Relaxed point defects in SeTeCa2 (R-3m)

Each is one defect in a periodic cell, named by the atoms that it adds and removes. Nearby atoms may have rearranged, and its site needn't be the most stable one. Unless it was free, the lattice is the bulk crystal's, which may come from another functional.

One Se vacancy (Ca24Se11Te12, charge +2), relaxed in r2SCAN+rVV10:
47
Lattice="-8.6519 2.4976 -7.0985 -2.163 -8.7415 -7.0985 -10.8148 1.2488 7.0985" pbc="T T T"
Te -10.822 -3.78 -10.723
Ca -10.817 -6.247 -8.775
Ca -6.496 -6.24 -8.775
Ca -12.995 -2.523 -8.76
Ca -8.652 -2.508 -8.775
Se -17.329 -5.016 -7.066
Se -12.97 -4.999 -7.102
Se -8.672 -5.009 -7.117
Se -10.778 -1.234 -7.138
Ca -6.538 -3.775 -5.49
Ca -12.936 0.024 -5.533
Ca -8.684 -7.485 -5.447
Ca -10.821 -3.783 -5.448
Ca -15.104 -3.742 -5.444
Ca -4.53 -7.368 -5.327
Ca -19.259 -3.626 -5.293
Ca -8.645 -0.242 -5.326
Te -4.416 -2.553 -3.614
Te -12.948 -2.399 -3.611
Te -15.041 1.22 -3.607
Te -10.767 1.275 -3.647
Te -6.521 1.261 -3.627
Te -15.101 -6.254 -3.48
Te -10.854 -6.269 -3.458
Te -6.578 -6.215 -3.498
Te -8.673 -2.594 -3.495
Te -17.204 -2.44 -3.492
Ca -12.977 -4.753 -1.779
Ca -2.362 -1.367 -1.815
Ca -17.093 2.375 -1.778
Ca -6.517 -1.252 -1.663
Ca -10.799 -1.211 -1.658
Ca -12.936 2.492 -1.658
Ca -8.684 -5.017 -1.574
Ca -15.082 -1.218 -1.614
Se -15.121 -3.771 -0.003
Se -10.843 -3.76 0.031
Se -6.485 -3.745 -0.003
Se -17.314 0.027 -0.004
Se -12.948 0.016 0.011
Se -8.649 0.006 -0.004
Se -4.291 0.023 -0.041
Ca -12.968 -2.484 1.668
Ca -8.627 -2.469 1.654
Ca -15.124 1.247 1.669
Ca -10.803 1.254 1.67
Te -10.8 -1.212 3.618

One Se vacancy (Ca24Se11Te12, charge +1, atomic moments summing to 0.2 μB), relaxed in r2SCAN+rVV10:
47
Lattice="-8.6519 2.4976 -7.0985 -2.163 -8.7415 -7.0985 -10.8148 1.2488 7.0985" pbc="T T T"
Te -10.815 -3.766 -10.691
Ca -10.815 -6.246 -8.768
Ca -6.494 -6.242 -8.768
Ca -12.984 -2.512 -8.761
Ca -8.652 -2.505 -8.768
Se -17.309 -5.004 -7.085
Se -12.972 -4.996 -7.102
Se -8.66 -5.002 -7.107
Se -10.797 -1.244 -7.118
Ca -6.505 -3.758 -5.467
Ca -12.962 0.007 -5.478
Ca -8.667 -7.488 -5.445
Ca -4.408 -7.438 -5.408
Ca -10.816 -3.766 -5.446
Ca -19.373 -3.694 -5.388
Ca -15.118 -3.744 -5.443
Ca -8.645 -0.101 -5.406
Te -12.961 -2.464 -3.568
Te -4.357 -2.517 -3.572
Te -15.103 1.244 -3.568
Te -10.79 1.263 -3.602
Te -6.504 1.255 -3.593
Te -10.831 -6.254 -3.505
Te -15.116 -6.248 -3.514
Te -6.518 -6.236 -3.538
Te -17.266 -2.476 -3.534
Te -8.659 -2.53 -3.538
Ca -12.974 -4.892 -1.7
Ca -2.248 -1.299 -1.718
Ca -10.804 -1.227 -1.661
Ca -6.503 -1.249 -1.663
Ca -17.212 2.446 -1.699
Ca -12.953 2.495 -1.661
Ca -8.659 -5.001 -1.627
Ca -15.116 -1.235 -1.64
Se -15.13 -3.755 -0.004
Se -10.824 -3.748 0.013
Se -6.484 -3.745 -0.004
Se -17.305 0.011 -0.003
Se -12.96 0.009 0.001
Se -8.648 0.003 -0.004
Se -4.312 0.011 -0.021
Ca -12.969 -2.488 1.662
Ca -8.637 -2.481 1.655
Ca -15.126 1.249 1.662
Ca -10.805 1.252 1.662
Te -10.807 -1.229 3.585

One Te vacancy (Ca24Se12Te11, charge +2), relaxed in r2SCAN+rVV10:
47
Lattice="-8.6519 2.4976 -7.0985 -2.163 -8.7415 -7.0985 -10.8148 1.2488 7.0985" pbc="T T T"
Te -10.818 -3.741 -10.653
Ca -10.807 -6.244 -8.769
Ca -6.481 -6.241 -8.788
Ca -12.982 -2.496 -8.787
Ca -8.643 -2.499 -8.786
Se -17.329 -4.987 -7.14
Se -12.947 -5.011 -7.067
Se -8.682 -5.018 -7.065
Se -4.365 -4.986 -7.067
Se -6.496 -1.295 -7.067
Se -15.093 -1.227 -7.065
Se -10.805 -1.21 -7.141
Ca -8.521 -7.574 -5.588
Ca -10.814 -3.598 -5.587
Ca -4.33 -7.503 -5.421
Ca -19.471 -3.755 -5.439
Ca -15.131 -3.753 -5.439
Ca -6.505 -3.761 -5.42
Ca -12.956 0.009 -5.423
Ca -8.659 -0.008 -5.419
Te -15.034 -6.237 -3.57
Te -12.936 -2.572 -3.555
Te -17.306 -2.501 -3.569
Te -4.322 -2.502 -3.555
Te -6.481 1.231 -3.555
Te -15.179 1.316 -3.552
Te -6.593 -6.257 -3.541
Te -8.711 -2.589 -3.536
Te -10.812 1.247 -3.54
Ca -15.16 -1.266 -1.686
Ca -10.817 -1.263 -1.671
Ca -6.485 -1.262 -1.688
Ca -2.143 -1.241 -1.689
Ca -12.985 2.497 -1.67
Ca -13.105 -4.922 -1.521
Ca -8.521 -4.927 -1.508
Ca -17.3 2.343 -1.521
Se -12.943 -7.479 -0.044
Se -10.815 -3.781 -0.043
Se -13.021 -0.03 -0.045
Se -8.647 0.027 0.031
Se -4.283 -0.016 -0.042
Ca -10.941 1.171 1.498
Ca -12.976 -2.493 1.677
Ca -8.646 -2.49 1.66
Ca -15.132 1.238 1.678
Te -10.752 -1.168 3.531

One interstitial Te atom (Ca24Se12Te13, charge -1, atomic moments summing to 0.6 μB), relaxed in r2SCAN+rVV10:
49
Lattice="-8.6519 2.4976 -7.0985 -2.163 -8.7415 -7.0985 -10.8148 1.2488 7.0985" pbc="T T T"
Te -10.778 -3.65 -10.639
Ca -6.561 -5.846 -8.932
Ca -10.786 -6.136 -8.745
Ca -12.936 -2.403 -8.748
Ca -8.616 -2.401 -8.73
Se -5.37 -8.009 -7.936
Se -17.26 -4.895 -7.056
Se -12.892 -4.864 -7.107
Se -8.65 -4.863 -7.05
Se -15.096 -1.241 -7.106
Se -21.459 -4.996 -6.997
Se -10.762 -1.191 -7.046
Se -6.499 -1.164 -7.029
Ca -15.088 -3.646 -5.468
Ca -4.392 -7.516 -5.378
Ca -10.791 -3.654 -5.381
Ca -19.415 -3.635 -5.42
Ca -8.614 0.084 -5.374
Ca -8.818 -7.272 -5.267
Ca -6.534 -3.586 -5.304
Ca -12.951 -0.185 -5.229
Te -15.05 -6.123 -3.768
Te -17.245 -2.247 -3.635
Te -6.487 -6.136 -3.489
Te -4.258 -2.382 -3.484
Te -10.791 1.289 -3.48
Te -6.456 1.347 -3.513
Te -10.873 -6.115 -3.427
Te -12.966 -2.55 -3.406
Te -8.651 -2.386 -3.445
Te -15.128 1.37 -3.391
Ca -1.87 -1.362 -1.77
Ca -13.09 -5.083 -1.57
Ca -8.639 -4.911 -1.593
Ca -10.823 -1.18 -1.581
Ca -6.402 -1.129 -1.583
Ca -15.107 -1.046 -1.628
Ca -17.229 2.587 -1.555
Ca -12.937 2.607 -1.602
Se -10.765 -3.654 0.045
Se -12.93 0.122 0.034
Se -8.681 0.146 -0.011
Te -15.107 -3.501 0.121
Se -5.007 -0.356 0.727
Ca -8.477 -2.321 1.579
Ca -10.759 1.371 1.622
Ca -12.826 -2.334 1.744
Ca -15.104 1.339 1.682
Te -10.595 -1.174 3.502

Se in place of one Ca atom (Ca23Se13Te12, charge +2), loosely relaxed in r2SCAN+rVV10:
48
Lattice="-8.6519 2.4976 -7.0985 -2.163 -8.7415 -7.0985 -10.8148 1.2488 7.0985" pbc="T T T"
Se -10.811 -6.241 -14.17
Te -10.8 -3.929 -10.468
Se -10.802 -6.238 -9.075
Ca -6.444 -6.205 -8.691
Ca -13.033 -2.494 -8.717
Ca -8.596 -2.479 -8.692
Se -12.958 -5.011 -7.153
Se -8.677 -5.009 -7.159
Se -17.33 -5.009 -7.071
Se -10.828 -1.226 -7.088
Ca -8.676 -7.475 -5.48
Ca -4.358 -7.47 -5.499
Ca -10.811 -3.775 -5.481
Ca -19.435 -3.727 -5.495
Ca -13.064 -0.051 -5.54
Ca -8.65 -0.036 -5.499
Ca -15.146 -3.745 -5.426
Ca -6.478 -3.738 -5.435
Te -10.835 -6.256 -3.559
Te -15.198 -6.243 -3.56
Te -6.488 -6.238 -3.571
Te -12.933 -2.456 -3.575
Te -8.649 -2.493 -3.571
Te -4.318 -2.493 -3.553
Te -15.082 1.265 -3.575
Te -17.32 -2.506 -3.541
Te -10.641 1.351 -3.376
Te -6.638 1.353 -3.37
Ca -12.981 -4.995 -1.682
Ca -8.679 -5.009 -1.685
Ca -15.128 -1.24 -1.705
Ca -2.156 -1.243 -1.654
Ca -17.307 2.495 -1.682
Ca -10.781 -1.307 -1.626
Ca -6.515 -1.299 -1.617
Ca -13.013 2.559 -1.626
Se -12.956 0.014 -0.051
Se -8.659 0.031 -0.055
Se -10.841 -3.758 0.029
Se -6.532 -3.772 -0.009
Se -15.102 -3.729 0.023
Se -17.271 0.027 0.023
Se -4.314 -0.023 0.013
Ca -12.979 -2.392 1.567
Ca -15.051 1.198 1.568
Ca -10.797 1.263 1.62
Ca -8.654 -2.505 1.672
Te -10.845 -1.297 3.536

Se in place of one Ca atom (Ca23Se13Te12, charge -2), relaxed in r2SCAN+rVV10:
48
Lattice="-8.6519 2.4976 -7.0985 -2.163 -8.7415 -7.0985 -10.8148 1.2488 7.0985" pbc="T T T"
Te -10.716 -3.724 -10.846
Ca -12.955 -2.363 -8.886
Ca -6.523 -6.276 -8.772
Ca -8.715 -2.631 -8.701
Se -11.844 -4.851 -8.432
Se -17.272 -4.977 -7.165
Se -10.799 -1.22 -7.136
Se -8.436 -4.989 -7.028
Se -13.35 -5.268 -6.506
Ca -10.85 -3.893 -5.691
Ca -8.658 -7.494 -5.536
Ca -4.292 -7.536 -5.465
Ca -19.42 -3.799 -5.501
Ca -6.414 -3.741 -5.464
Ca -12.947 -0.013 -5.468
Ca -8.611 0.001 -5.453
Ca -15.273 -3.644 -5.353
Te -10.786 1.189 -3.662
Te -10.773 -6.278 -3.576
Te -6.46 -6.253 -3.59
Te -12.928 -2.519 -3.589
Te -8.654 -2.542 -3.631
Te -4.284 -2.418 -3.615
Te -6.479 1.266 -3.602
Te -15.119 -6.263 -3.531
Te -17.338 -2.48 -3.509
Te -15.074 1.257 -3.546
Ca -12.937 -5.002 -1.7
Ca -8.62 -5.001 -1.717
Ca -15.091 -1.259 -1.689
Ca -10.738 -1.215 -1.717
Ca -6.545 -1.187 -1.721
Ca -2.137 -1.247 -1.662
Ca -17.254 2.469 -1.687
Ca -12.735 2.524 -1.678
Se -10.768 -3.765 -0.05
Se -15.084 -3.769 -0.048
Se -6.467 -3.756 -0.043
Se -8.634 -0.133 0.041
Se -17.261 -0.008 -0.045
Se -12.942 -0.041 -0.039
Se -4.322 -0.025 -0.043
Ca -12.948 -2.495 1.583
Ca -8.607 -2.517 1.648
Ca -15.114 1.308 1.606
Ca -10.74 0.988 1.731
Te -10.797 -1.374 3.621
Se -10.777 1.234 7.036

Se in place of one Ca atom (Ca23Se13Te12, charge +1, atomic moments summing to 0.6 μB), relaxed in r2SCAN+rVV10:
48
Lattice="-8.6519 2.4976 -7.0985 -2.163 -8.7415 -7.0985 -10.8148 1.2488 7.0985" pbc="T T T"
Se -10.815 -6.243 -14.132
Te -10.79 -3.661 -10.578
Se -10.818 -6.248 -9.881
Ca -13.055 -2.533 -8.66
Ca -6.46 -6.174 -8.632
Ca -8.579 -2.506 -8.633
Se -17.338 -4.99 -7.075
Se -8.566 -4.945 -7.054
Se -15.193 -1.278 -7.081
Se -10.826 -1.245 -7.088
Se -13.059 -4.951 -7.048
Ca -8.704 -7.458 -5.507
Ca -4.367 -7.472 -5.482
Ca -10.811 -3.807 -5.507
Ca -19.43 -3.723 -5.48
Ca -13.061 -0.048 -5.539
Ca -8.654 -0.043 -5.483
Ca -15.14 -3.752 -5.392
Ca -6.483 -3.74 -5.411
Te -6.479 -6.251 -3.55
Te -15.199 -6.25 -3.52
Te -10.841 -6.257 -3.537
Te -17.323 -2.507 -3.515
Te -12.917 -2.454 -3.542
Te -8.655 -2.479 -3.548
Te -4.326 -2.499 -3.52
Te -10.9 1.201 -3.499
Te -6.399 1.23 -3.484
Te -15.072 1.278 -3.543
Ca -12.984 -4.988 -1.664
Ca -8.672 -5.006 -1.673
Ca -15.119 -1.236 -1.695
Ca -17.303 2.49 -1.666
Ca -10.742 -1.305 -1.569
Ca -6.557 -1.296 -1.562
Ca -2.166 -1.249 -1.633
Ca -12.99 2.592 -1.57
Se -10.828 -3.776 0.024
Se -15.091 -3.72 0.028
Se -17.256 0.031 0.026
Se -12.949 0.018 -0.036
Se -4.33 -0.01 0.012
Se -8.656 -0.091 0.051
Ca -12.97 -2.399 1.569
Ca -15.052 1.207 1.57
Ca -10.772 1.276 1.598
Ca -8.657 -2.494 1.706
Te -10.853 -1.295 3.576

Se in place of one Ca atom (Ca23Se13Te12, charge -1, atomic moments summing to 0.6 μB), relaxed in r2SCAN+rVV10:
48
Lattice="-8.6519 2.4976 -7.0985 -2.163 -8.7415 -7.0985 -10.8148 1.2488 7.0985" pbc="T T T"
Te -10.722 -3.743 -10.835
Ca -6.511 -6.28 -8.788
Ca -12.944 -2.46 -8.761
Ca -8.674 -2.569 -8.679
Se -11.364 -4.887 -8.456
Se -17.278 -5.01 -7.163
Se -10.795 -1.207 -7.108
Se -8.417 -4.974 -7.005
Se -13.279 -5.152 -6.845
Ca -10.775 -3.8 -5.579
Ca -4.334 -7.559 -5.491
Ca -8.666 -7.503 -5.528
Ca -19.403 -3.851 -5.519
Ca -15.238 -3.663 -5.386
Ca -6.398 -3.738 -5.421
Ca -12.949 0.003 -5.447
Ca -8.626 0.024 -5.418
Te -15.105 -6.257 -3.59
Te -10.792 -6.265 -3.596
Te -6.43 -6.271 -3.553
Te -12.942 -2.519 -3.59
Te -8.645 -2.531 -3.599
Te -15.144 1.228 -3.578
Te -10.798 1.241 -3.6
Te -6.49 1.264 -3.577
Te -17.353 -2.497 -3.534
Te -4.287 -2.486 -3.546
Ca -12.951 -5.006 -1.699
Ca -8.626 -5.009 -1.707
Ca -15.128 -1.276 -1.692
Ca -10.753 -1.212 -1.705
Ca -6.541 -1.195 -1.696
Ca -2.142 -1.244 -1.674
Ca -12.957 2.428 -1.735
Ca -17.291 2.466 -1.696
Se -15.093 -3.775 -0.029
Se -10.808 -3.786 -0.023
Se -6.474 -3.758 -0.031
Se -8.648 -0.118 0.035
Se -17.275 -0.008 -0.025
Se -12.978 -0.033 -0.037
Se -4.325 -0.022 -0.045
Ca -8.648 -2.524 1.625
Ca -12.974 -2.448 1.581
Ca -15.146 1.266 1.649
Ca -10.756 1.087 1.655
Te -10.821 -1.334 3.574
Se -10.794 1.232 7.04

Se in place of one Ca atom (Ca23Se13Te12, charge -3, atomic moments summing to 0.6 μB), relaxed in r2SCAN+rVV10:
48
Lattice="-8.6519 2.4976 -7.0985 -2.163 -8.7415 -7.0985 -10.8148 1.2488 7.0985" pbc="T T T"
Te -10.83 -3.728 -10.688
Ca -6.484 -6.287 -8.798
Ca -13.006 -2.572 -8.795
Ca -8.686 -2.467 -8.799
Se -10.492 -6.064 -7.523
Se -17.385 -4.979 -7.126
Se -13.425 -4.829 -7.079
Se -8.136 -4.694 -7.092
Se -10.827 -1.263 -7.135
Ca -8.812 -7.411 -5.688
Ca -10.826 -3.929 -5.691
Ca -12.976 0.001 -5.457
Ca -4.323 -7.503 -5.406
Ca -19.537 -3.784 -5.416
Ca -15.276 -3.701 -5.405
Ca -6.314 -3.645 -5.364
Ca -8.659 0.008 -5.407
Te -15.083 -6.274 -3.594
Te -6.554 -6.245 -3.631
Te -8.69 -2.552 -3.632
Te -12.982 -2.532 -3.604
Te -10.828 1.242 -3.574
Te -6.482 1.23 -3.591
Te -15.172 1.266 -3.604
Te -10.818 -6.247 -3.516
Te -17.35 -2.523 -3.517
Te -4.26 -2.458 -3.51
Ca -12.983 -5.005 -1.681
Ca -8.656 -4.996 -1.675
Ca -10.819 -1.273 -1.722
Ca -15.128 -1.24 -1.687
Ca -6.572 -1.233 -1.698
Ca -2.148 -1.238 -1.653
Ca -17.315 2.499 -1.68
Ca -12.999 2.509 -1.722
Se -10.843 -3.823 -0.027
Se -15.073 -3.742 -0.03
Se -6.493 -3.747 -0.033
Se -8.734 -0.469 0.02
Se -12.975 0.003 -0.041
Se -4.346 -0.003 -0.035
Se -0.033 -0.018 -0.014
Se -17.267 0.058 -0.031
Ca -10.585 1.381 1.343
Ca -12.941 -2.506 1.64
Ca -15.13 1.287 1.639
Ca -8.681 -2.635 1.693
Te -10.811 -1.182 3.505

Ca in place of one Se atom (Ca25Se11Te12, charge +2), loosely relaxed in r2SCAN+rVV10:
48
Lattice="-8.6519 2.4976 -7.0985 -2.163 -8.7415 -7.0985 -10.8148 1.2488 7.0985" pbc="T T T"
Te -10.813 -3.744 -10.66
Ca -10.815 -6.245 -8.771
Ca -13.024 -2.585 -8.752
Ca -6.53 -6.23 -8.733
Ca -8.661 -2.54 -8.734
Se -8.715 -5.031 -7.084
Se -4.342 -4.963 -7.075
Se -10.816 -1.304 -7.12
Se -6.472 -1.279 -7.075
Se -15.129 -1.242 -7.092
Se -17.216 -5.014 -7.023
Se -12.968 -5.018 -7.048
Ca -6.608 -3.815 -5.491
Ca -12.899 0.045 -5.546
Ca -8.688 -7.495 -5.425
Ca -4.365 -7.449 -5.42
Ca -10.834 -3.778 -5.424
Ca -19.427 -3.726 -5.406
Ca -15.106 -3.724 -5.411
Ca -8.634 -0.056 -5.419
Te -4.524 -2.614 -3.656
Te -12.954 -2.323 -3.642
Te -14.978 1.184 -3.645
Te -6.482 1.245 -3.561
Te -10.773 1.275 -3.595
Te -6.548 -6.274 -3.541
Te -17.283 -2.485 -3.526
Te -8.708 -2.532 -3.538
Te -15.074 -6.269 -3.373
Te -10.875 -6.28 -3.353
Ca -12.944 -4.418 -1.663
Ca -2.679 -1.546 -1.746
Ca -6.586 -1.247 -1.653
Ca -16.784 2.237 -1.662
Ca -8.627 -4.981 -1.581
Ca -15.139 -1.246 -1.618
Ca -10.781 -1.161 -1.642
Ca -12.886 2.486 -1.643
Se -12.969 0.005 0.043
Se -8.667 0.02 0.049
Se -4.375 0.026 -0.023
Se -10.787 -3.662 0.073
Ca -12.977 -2.475 1.717
Ca -8.616 -2.478 1.687
Ca -15.12 1.236 1.717
Ca -10.815 1.247 1.662
Te -10.804 -1.179 3.725
Ca -10.838 1.234 5.66

Ca in place of one Se atom (Ca25Se11Te12, charge +4), relaxed in r2SCAN+rVV10:
48
Lattice="-8.6519 2.4976 -7.0985 -2.163 -8.7415 -7.0985 -10.8148 1.2488 7.0985" pbc="T T T"
Te -10.822 -3.768 -10.704
Ca -10.819 -6.247 -8.773
Ca -13.035 -2.583 -8.757
Ca -6.54 -6.223 -8.736
Ca -8.661 -2.554 -8.737
Se -12.971 -5.011 -7.054
Se -8.731 -5.041 -7.09
Se -4.317 -5.022 -7.079
Se -15.113 -1.233 -7.092
Se -10.766 -1.244 -7.141
Se -6.51 -1.229 -7.081
Se -17.281 -5.02 -6.988
Ca -12.874 0.06 -5.587
Ca -6.644 -3.834 -5.511
Ca -8.684 -7.511 -5.444
Ca -10.846 -3.765 -5.444
Ca -15.085 -3.699 -5.426
Ca -4.556 -7.339 -5.271
Ca -8.634 -0.277 -5.269
Ca -19.246 -3.62 -5.227
Te -4.575 -2.642 -3.704
Te -12.938 -2.274 -3.676
Te -14.926 1.171 -3.675
Te -10.739 1.295 -3.656
Te -6.509 1.251 -3.605
Te -6.649 -6.237 -3.467
Te -8.727 -2.639 -3.465
Te -17.187 -2.431 -3.454
Te -15.073 -6.265 -3.365
Te -10.894 -6.291 -3.29
Ca -2.741 -1.583 -1.844
Ca -12.936 -4.338 -1.734
Ca -6.59 -1.257 -1.659
Ca -16.712 2.203 -1.734
Ca -15.086 -1.217 -1.582
Ca -10.779 -1.154 -1.643
Ca -12.879 2.482 -1.643
Ca -8.655 -4.997 -1.482
Se -8.661 0.014 0.043
Se -4.296 0.04 -0.044
Se -10.824 -3.713 0.11
Se -12.956 0.013 0.054
Ca -10.806 1.252 1.616
Ca -13.001 -2.487 1.706
Ca -8.583 -2.472 1.673
Ca -15.143 1.221 1.704
Te -10.799 -1.181 3.739
Ca -10.855 1.226 5.444

Ca in place of one Se atom (Ca25Se11Te12, charge +3, atomic moments summing to 0.2 μB), loosely relaxed in r2SCAN+rVV10:
48
Lattice="-8.6519 2.4976 -7.0985 -2.163 -8.7415 -7.0985 -10.8148 1.2488 7.0985" pbc="T T T"
Te -10.817 -3.753 -10.672
Ca -10.818 -6.246 -8.769
Ca -13.027 -2.584 -8.753
Ca -6.539 -6.223 -8.733
Ca -8.66 -2.552 -8.732
Se -8.722 -5.036 -7.082
Se -4.337 -4.986 -7.072
Se -10.794 -1.276 -7.125
Se -6.488 -1.263 -7.073
Se -15.119 -1.236 -7.091
Se -17.244 -5.014 -7.008
Se -12.97 -5.012 -7.047
Ca -12.891 0.051 -5.554
Ca -6.623 -3.824 -5.491
Ca -8.679 -7.504 -5.433
Ca -4.437 -7.41 -5.36
Ca -10.838 -3.766 -5.432
Ca -15.1 -3.708 -5.419
Ca -8.634 -0.138 -5.359
Ca -19.361 -3.685 -5.336
Te -4.543 -2.626 -3.672
Te -12.95 -2.307 -3.651
Te -14.965 1.179 -3.651
Te -6.492 1.247 -3.574
Te -10.758 1.281 -3.614
Te -6.58 -6.261 -3.51
Te -8.714 -2.568 -3.511
Te -17.251 -2.465 -3.502
Te -15.079 -6.264 -3.369
Te -10.873 -6.277 -3.331
Ca -2.707 -1.565 -1.778
Ca -12.945 -4.379 -1.679
Ca -6.588 -1.25 -1.656
Ca -16.754 2.218 -1.677
Ca -15.123 -1.238 -1.606
Ca -10.78 -1.159 -1.642
Ca -12.884 2.484 -1.642
Ca -8.63 -4.982 -1.544
Se -12.967 0.006 0.047
Se -8.662 0.015 0.049
Se -4.341 0.031 -0.03
Se -10.802 -3.685 0.088
Ca -10.811 1.249 1.628
Ca -12.991 -2.48 1.713
Ca -8.599 -2.48 1.678
Ca -15.133 1.226 1.713
Te -10.8 -1.187 3.73
Ca -10.836 1.237 5.487

Ca in place of one Se atom (Ca25Se11Te12, charge +1, atomic moments summing to 0.3 μB), relaxed in r2SCAN+rVV10:
48
Lattice="-8.6519 2.4976 -7.0985 -2.163 -8.7415 -7.0985 -10.8148 1.2488 7.0985" pbc="T T T"
Te -10.806 -3.735 -10.649
Ca -10.812 -6.242 -8.777
Ca -13.019 -2.578 -8.753
Ca -6.513 -6.227 -8.728
Ca -8.651 -2.523 -8.726
Se -12.97 -5.021 -7.052
Se -8.71 -5.029 -7.08
Se -4.387 -4.886 -7.06
Se -6.424 -1.358 -7.058
Se -10.84 -1.325 -7.105
Se -15.136 -1.246 -7.087
Se -17.204 -5.014 -7.042
Ca -4.313 -7.423 -5.499
Ca -6.597 -3.811 -5.461
Ca -19.471 -3.746 -5.456
Ca -12.915 0.037 -5.518
Ca -8.589 -0.026 -5.501
Ca -8.687 -7.491 -5.412
Ca -10.83 -3.781 -5.411
Ca -15.121 -3.739 -5.401
Te -4.498 -2.6 -3.629
Te -12.962 -2.348 -3.628
Te -15.003 1.187 -3.627
Te -6.474 1.249 -3.554
Te -10.759 1.281 -3.619
Te -6.522 -6.279 -3.548
Te -17.31 -2.497 -3.544
Te -8.699 -2.506 -3.548
Te -15.077 -6.279 -3.384
Te -10.874 -6.28 -3.363
Ca -2.641 -1.531 -1.707
Ca -10.785 -1.166 -1.659
Ca -6.576 -1.244 -1.656
Ca -12.893 2.484 -1.659
Ca -8.625 -4.978 -1.607
Ca -13.002 -4.451 -1.607
Ca -15.146 -1.252 -1.641
Ca -16.845 2.199 -1.605
Se -12.965 0.008 0.029
Se -8.668 0.021 0.045
Se -4.398 0.017 -0.011
Se -10.779 -3.648 0.054
Ca -12.975 -2.468 1.714
Ca -8.635 -2.48 1.696
Ca -15.113 1.234 1.716
Ca -10.818 1.246 1.667
Te -10.812 -1.177 3.711
Ca -10.806 1.254 5.698

Ca in place of one Te atom (Ca25Se12Te11, charge +2), relaxed in r2SCAN+rVV10:
48
Lattice="-8.6519 2.4976 -7.0985 -2.163 -8.7415 -7.0985 -10.8148 1.2488 7.0985" pbc="T T T"
Te -10.793 -3.696 -10.677
Ca -10.774 -6.207 -8.807
Ca -6.44 -6.229 -8.806
Ca -12.97 -2.476 -8.782
Ca -8.634 -2.486 -8.777
Se -12.966 -4.976 -7.157
Se -17.259 -5.002 -7.063
Se -8.626 -4.978 -7.147
Se -10.788 -1.231 -7.119
Se -4.388 -4.946 -7.038
Se -6.482 -1.384 -6.984
Ca -8.53 -7.464 -5.608
Ca -19.45 -3.727 -5.453
Ca -15.098 -3.716 -5.468
Ca -10.781 -3.715 -5.531
Ca -4.318 -7.481 -5.431
Ca -6.506 -3.782 -5.382
Ca -12.976 0.027 -5.447
Ca -8.665 -0.019 -5.403
Te -14.851 -6.233 -3.584
Te -17.302 -2.486 -3.593
Te -12.947 -2.517 -3.579
Te -6.443 1.249 -3.578
Te -10.811 1.268 -3.559
Te -15.229 1.385 -3.568
Te -6.538 -6.241 -3.548
Te -8.673 -2.547 -3.543
Te -4.286 -2.483 -3.539
Ca -11.522 -6.901 -3.424
Ca -15.198 -1.271 -1.736
Ca -10.8 -1.275 -1.73
Ca -6.474 -1.248 -1.693
Ca -2.129 -1.244 -1.654
Ca -13.012 2.536 -1.733
Ca -8.625 -4.974 -1.602
Ca -13.084 -4.735 -1.413
Ca -17.158 2.203 -1.269
Se -12.891 -7.453 -0.102
Se -13.113 -0.064 -0.143
Se -4.27 0.014 -0.052
Se -10.796 -3.696 0.021
Se -6.47 -3.722 -0.009
Se -8.64 0.041 -0.026
Ca -11.043 1.163 1.151
Ca -8.619 -2.469 1.62
Ca -12.961 -2.446 1.692
Ca -15.066 1.238 1.733
Te -10.681 -1.061 3.527

Ca in place of one Te atom (Ca25Se12Te11, charge +4), relaxed in r2SCAN+rVV10:
48
Lattice="-8.6519 2.4976 -7.0985 -2.163 -8.7415 -7.0985 -10.8148 1.2488 7.0985" pbc="T T T"
Te -10.783 -3.711 -10.696
Ca -10.758 -6.214 -8.817
Ca -6.493 -6.203 -8.786
Ca -12.948 -2.485 -8.796
Ca -8.617 -2.528 -8.784
Se -10.746 -1.176 -7.162
Se -17.26 -4.989 -7.118
Se -12.91 -5 -7.095
Se -8.67 -5.009 -7.08
Se -15.033 -1.188 -7.069
Se -4.482 -4.907 -6.968
Se -6.489 -1.433 -6.965
Ca -8.47 -7.548 -5.64
Ca -10.772 -3.566 -5.638
Ca -19.415 -3.719 -5.461
Ca -15.08 -3.705 -5.485
Ca -4.359 -7.448 -5.388
Ca -8.629 -0.054 -5.388
Ca -12.912 0.039 -5.445
Ca -6.552 -3.784 -5.328
Te -14.888 -6.199 -3.586
Te -12.899 -2.581 -3.582
Te -17.28 -2.486 -3.609
Te -10.77 1.273 -3.573
Te -6.437 1.254 -3.6
Te -15.174 1.365 -3.58
Te -6.601 -6.251 -3.513
Te -8.715 -2.597 -3.513
Te -4.297 -2.486 -3.533
Ca -12.043 -6.965 -3.005
Ca -15.207 -1.287 -1.73
Ca -10.795 -1.258 -1.725
Ca -2.171 -1.256 -1.673
Ca -6.462 -1.233 -1.7
Ca -12.973 2.517 -1.723
Ca -8.463 -4.888 -1.465
Ca -13.211 -4.561 -1.298
Ca -17.041 2.071 -1.291
Se -12.76 -7.373 -0.287
Se -13.12 -0.084 -0.145
Se -4.225 0.021 -0.065
Se -10.786 -3.716 -0.022
Se -8.62 0.058 0.003
Ca -11.04 1.116 1.123
Ca -8.585 -2.467 1.614
Ca -12.977 -2.438 1.723
Ca -15.083 1.214 1.723
Te -10.655 -1.063 3.515
